Relaxed crystal structures

Cs2WO4 (C2/m), relaxed in HSE06:
{"group": "C2/m", "cell": {"a": 13.598, "b": 6.611, "c": 8.362, "beta": 116.32}, "sites": [["Cs", "4i", 0.0149, 0, 0.2409], ["Cs", "4i", 0.3434, 0, 0.2545], ["W", "4i", 0.3246, 0, 0.7757], ["O", "4i", 0.1812, 0, 0.6338], ["O", "4i", 0.4016, 0, 0.6507], ["O", "8j", 0.1439, 0.28, 0.0888]]}

BaWO4 (I41/a), relaxed in PBEsol:
{"group": "I4_1/a", "origin": 2, "cell": {"a": 5.605, "c": 12.555}, "sites": [["Ba", "4b", 0, 0.25, 0.625], ["W", "4a", 0, 0.25, 0.125], ["O", "16f", 0.2312, 0.1215, 0.0455]]}

CsLuO2 (P63/mmc), relaxed in HSE06:
{"group": "P6_3/mmc", "cell": {"a": 3.47, "c": 13.588}, "sites": [["Cs", "2d", "1/3", "2/3", 0.75], ["Lu", "2a", 0, 0, 0], ["O", "4f", "1/3", "2/3", 0.0814]]}

Cs2Hf2O5 (C2/m), relaxed in HSE06:
{"group": "C2/m", "cell": {"a": 12.301, "b": 3.987, "c": 7.622, "beta": 99.51}, "sites": [["Cs", "4i", 0.3921, 0, 0.1304], ["Hf", "4i", 0.1451, 0, 0.4137], ["O", "2c", 0, 0, 0.5], ["O", "4i", 0.122, 0, 0.1654], ["O", "4i", 0.3186, 0, 0.5138]]}

HfWO5 (P4/nmm), relaxed in HSE06:
{"group": "P4/nmm", "origin": 2, "cell": {"a": 7.188, "c": 4.027}, "sites": [["Hf", "2c", 0.25, 0.25, 0.2668], ["W", "2a", 0.75, 0.25, 0], ["O", "2c", 0.25, 0.25, 0.7552], ["O", "8i", 0.25, 0.5459, 0.2446]]}

HfWO5 (C2/c), relaxed in HSE06:
{"group": "C2/c", "cell": {"a": 8.024, "b": 8.719, "c": 7.778, "beta": 116.92}, "sites": [["Hf", "4b", 0, 0.5, 0], ["W", "4e", 0, 0.1404, 0.25], ["O", "4e", 0, 0.5442, 0.25], ["O", "8f", 0.2026, 0.0254, 0.3616], ["O", "8f", 0.015, 0.261, 0.0751]]}

BaWO4 (P4/nbm), relaxed in HSE06:
{"group": "P4/nbm", "origin": 2, "cell": {"a": 6.292, "c": 5.148}, "sites": [["Ba", "2b", 0.25, 0.25, 0.5], ["W", "2c", 0.75, 0.25, 0], ["O", "8m", 0.9072, 0.0928, 0.2132]]}

BaWO4 (P4/nbm), relaxed in PBEsol:
{"group": "P4/nbm", "origin": 2, "cell": {"a": 6.19, "c": 5.134}, "sites": [["Ba", "2a", 0.25, 0.25, 0], ["W", "2d", 0.75, 0.25, 0.5], ["O", "8m", 0.0893, 0.9107, 0.2844]]}

CsTlWO4 (P-3m1), relaxed in HSE06:
{"group": "P-3m1", "cell": {"a": 6.562, "c": 8.472}, "sites": [["Tl", "1a", 0, 0, 0], ["Tl", "1b", 0, 0, 0.5], ["Cs", "2d", "1/3", "2/3", 0.8356], ["W", "2d", "1/3", "2/3", 0.2979], ["O", "2d", "1/3", "2/3", 0.5051], ["O", "6i", 0.1864, 0.8136, 0.2245]]}
